Relaxed surfaces of Li6MgCl8 (Fm-3m)

Miller indices refer to the conventional cell with roughly a = 10.2 Å. A slab's termination, or an adsorbate's site, needn't be the most stable one. Unless it was free, the lattice is the bulk crystal's, which may come from another functional.

A (100) slab (16 Cl, 12 Li and 2 Mg atoms), relaxed in r2SCAN+rVV10 with the first 15 atoms held:
30
Lattice="7.2068 0 0 0 7.2068 0 0 0 22.0296" pbc="T T F"
Li 3.603 0 9.774
Cl 1.848 1.848 9.774
Cl 5.359 1.848 9.774
Li 0 3.603 9.774
Mg 3.603 3.603 9.774
Cl 1.848 5.359 9.774
Cl 5.359 5.359 9.774
Cl 3.603 0 12.322
Li 1.802 1.802 12.322
Li 5.405 1.802 12.322
Cl 0 3.603 12.322
Cl 3.603 3.603 12.256
Li 1.802 5.405 12.322
Li 5.405 5.405 12.322
Cl 0 0 12.387
Cl 0 0 6.894
Cl 3.603 0 7.218
Cl 0 3.603 7.218
Li 1.708 1.708 7.332
Li 5.499 1.708 7.332
Cl 3.603 3.603 7.258
Li 1.708 5.499 7.332
Li 5.499 5.499 7.332
Mg 0 0 14.779
Li 3.603 0 14.788
Li 0 3.603 14.788
Cl 1.718 1.718 14.954
Cl 5.489 1.718 14.954
Cl 1.718 5.489 14.954
Cl 5.489 5.489 14.954

A (110) slab (24 Cl, 18 Li and 3 Mg atoms), relaxed in r2SCAN+rVV10:
45
Lattice="7.2068 0 0 0 10.1919 0 0 0 25.223" pbc="T T F"
Cl 5.772 0 7.034
Cl 5.38 5.096 7.26
Li 5.407 2.256 7.534
Li 5.407 7.936 7.534
Li 7.074 0 9.01
Cl 3.583 2.678 8.97
Cl 3.583 7.514 8.97
Cl 7.18 2.576 9.052
Mg 3.808 5.096 9.093
Li 7.05 5.096 9.127
Cl 7.18 7.615 9.052
Cl 1.863 5.096 10.624
Li 1.786 2.515 10.732
Li 1.786 7.677 10.732
Cl 1.729 0 10.825
Li 5.404 2.53 10.821
Li 5.404 7.662 10.821
Cl 5.409 0 10.866
Cl 5.4 5.096 10.889
Li 3.56 0 12.611
Mg 7.197 0 12.611
Cl 7.205 2.468 12.611
Cl 3.56 2.561 12.611
Li 3.504 5.096 12.611
Cl 3.56 7.631 12.611
Cl 7.205 7.723 12.611
Cl 5.4 5.096 14.334
Cl 1.729 0 14.398
Cl 5.409 0 14.357
Li 5.404 2.53 14.402
Li 5.404 7.662 14.402
Li 1.786 2.515 14.491
Li 1.786 7.677 14.491
Cl 1.863 5.096 14.599
Mg 3.808 5.096 16.13
Li 7.05 5.096 16.096
Li 7.074 0 16.213
Cl 7.18 2.576 16.17
Cl 7.18 7.615 16.17
Cl 3.583 2.678 16.253
Cl 3.583 7.514 16.253
Li 5.407 2.256 17.689
Li 5.407 7.936 17.689
Cl 5.38 5.096 17.963
Cl 5.772 0 18.189

A (210) slab (40 Cl, 30 Li and 5 Mg atoms), relaxed in r2SCAN+rVV10 with the first 30 atoms held:
75
Lattice="10.1919 0 0 -5.096 11.3949 0 0 0 26.9424" pbc="T T F"
Cl 5.096 1.169 11.718
Cl 0 1.11 11.835
Li 2.548 1.139 11.777
Li 7.644 1.139 11.777
Cl -2.482 6.837 11.777
Mg 0 6.837 11.777
Cl 2.482 6.837 11.777
Li 0 3.418 12.916
Cl 2.548 3.418 12.916
Li 5.096 3.418 12.916
Cl 7.644 3.418 12.916
Li -2.548 9.116 12.916
Cl 0 9.057 12.887
Li 2.548 9.116 12.916
Cl 5.096 9.175 12.945
Cl 0 5.727 13.997
Mg 0 0 14.056
Cl 2.482 0 14.056
Cl 7.71 0 14.056
Li -2.548 5.697 14.056
Li 2.548 5.697 14.056
Cl 5.096 5.668 14.114
Cl 0 2.22 15.166
Li 2.548 2.279 15.195
Cl 5.096 2.338 15.224
Li 7.644 2.279 15.195
Cl -2.548 7.976 15.195
Li 0 7.976 15.195
Cl 2.548 7.976 15.195
Li 5.096 7.976 15.195
Cl 0 3.787 7.008
Cl 5.096 3.509 7.338
Li 2.288 3.632 7.557
Li 7.904 3.632 7.557
Li 0 5.677 8.419
Cl -2.574 5.829 8.409
Cl 2.574 5.829 8.409
Li 5.096 5.83 8.515
Cl 5.096 8.206 9.183
Cl 2.693 2.307 9.507
Cl 7.499 2.307 9.507
Cl 0 7.992 9.532
Mg 5.096 2.572 9.574
Li -2.72 7.991 9.638
Li 2.72 7.991 9.638
Li 2.531 4.592 10.625
Li 7.661 4.592 10.625
Cl -2.529 10.237 10.65
Cl 2.529 10.237 10.65
Cl 0 4.62 10.675
Cl 5.096 4.665 10.737
Li 5.096 10.119 10.674
Li 0 10.18 10.807
Mg 5.096 4.63 16.237
Cl 0 10.193 16.254
Cl 5.096 10.249 16.271
Li -2.566 10.254 16.333
Li 2.566 10.254 16.333
Cl 2.68 4.543 16.39
Cl 7.512 4.543 16.39
Li 5.096 0.893 17.407
Cl 2.596 1.077 17.426
Cl 7.596 1.077 17.426
Li -2.548 6.832 17.361
Li 2.548 6.832 17.361
Li 0 1.036 17.502
Cl 5.096 6.692 17.506
Cl 0 6.883 17.557
Mg 0 9.148 18.444
Cl -2.428 8.995 18.643
Cl 2.428 8.995 18.643
Li -2.84 11.21 19.405
Li 2.84 11.21 19.405
Cl 0 11.236 19.68
Cl 0 0.345 19.757

A (111) slab (32 Cl, 24 Li and 4 Mg atoms), relaxed in r2SCAN+rVV10:
60
Lattice="7.2068 0 0 0 12.4825 0 0 0 26.0886" pbc="T T F"
Li 0.139 2.087 7.711
Li 5.337 5.392 7.731
Li 5.392 11.389 7.721
Cl 0.002 0.012 8.493
Cl 5.504 3.197 8.481
Cl 3.633 0.003 8.637
Cl 1.83 3.154 8.688
Cl 3.582 6.239 8.735
Cl 7.199 6.228 8.681
Cl 1.784 9.403 8.685
Cl 5.363 9.367 8.664
Li 1.82 7.397 9.957
Mg 3.519 10.364 10.034
Li 1.87 1.034 10.124
Mg 0.069 4.229 10.108
Li 5.336 7.309 10.122
Li 0.051 10.276 10.067
Li 5.372 0.97 10.172
Li 3.539 4.308 10.187
Cl 7.197 2.142 11.45
Cl 5.471 5.137 11.539
Cl 5.331 11.402 11.478
Cl 1.828 11.458 11.509
Cl 3.621 2.114 11.559
Cl 1.752 5.185 11.598
Cl 7.181 8.305 11.606
Cl 3.578 8.394 11.559
Li 5.417 3.113 13.031
Li 5.384 9.368 13.036
Li 3.606 12.435 13.019
Li 1.813 3.128 13.057
Li 0.003 6.288 13.07
Li 1.78 9.356 13.053
Cl 5.355 1.057 14.491
Cl 0.018 4.127 14.53
Cl 7.181 10.33 14.529
Cl 3.577 10.419 14.482
Cl 1.868 1.104 14.55
Cl 3.593 4.1 14.638
Cl 1.728 7.322 14.611
Cl 5.431 7.266 14.58
Li 7.142 1.934 15.901
Li 1.768 5.271 15.917
Mg 3.672 2.013 15.981
Li 5.474 5.207 15.964
Li 3.654 8.448 16.022
Li 1.732 11.415 15.967
Mg 7.123 8.36 16.055
Li 5.424 11.327 16.132
Cl 3.595 0.014 17.407
Cl 7.186 0.002 17.354
Cl 5.433 3.087 17.401
Cl 5.387 9.321 17.404
Cl 1.759 9.357 17.425
Cl 0.03 6.238 17.452
Cl 1.901 3.044 17.608
Cl 3.605 6.229 17.596
Li 1.734 0.849 18.358
Li 3.742 4.154 18.377
Li 1.788 7.335 18.367

A (100) slab (24 Cl, 18 Li and 3 Mg atoms), relaxed in r2SCAN+rVV10 with the first 15 atoms held:
45
Lattice="7.2068 0 0 0 7.2068 0 0 0 27.1255" pbc="T T F"
Cl 3.603 0 12.322
Li 1.802 1.802 12.322
Li 5.405 1.802 12.322
Cl 0 3.603 12.322
Cl 3.603 3.603 12.256
Li 1.802 5.405 12.322
Li 5.405 5.405 12.322
Cl 0 0 12.387
Mg 0 0 14.87
Li 3.603 0 14.87
Cl 1.755 1.755 14.87
Cl 5.451 1.755 14.87
Li 0 3.603 14.87
Cl 1.755 5.451 14.87
Cl 5.451 5.451 14.87
Cl 0 0 6.885
Cl 3.603 0 7.209
Cl 0 3.603 7.209
Cl 3.603 3.603 7.248
Li 1.701 1.701 7.344
Li 5.506 1.701 7.344
Li 1.701 5.506 7.344
Li 5.506 5.506 7.344
Li 3.603 0 9.72
Li 0 3.603 9.72
Mg 3.603 3.603 9.746
Cl 1.846 1.846 9.784
Cl 5.361 1.846 9.784
Cl 1.846 5.361 9.784
Cl 5.361 5.361 9.784
Cl 0 0 17.369
Cl 3.603 0 17.412
Cl 0 3.603 17.412
Cl 3.603 3.603 17.363
Li 1.791 1.791 17.457
Li 5.416 1.791 17.457
Li 1.791 5.416 17.457
Li 5.416 5.416 17.457
Mg 3.603 3.603 19.772
Li 3.603 0 19.855
Li 0 3.603 19.855
Cl 1.89 1.89 20.015
Cl 5.316 1.89 20.015
Cl 1.89 5.316 20.015
Cl 5.316 5.316 20.015
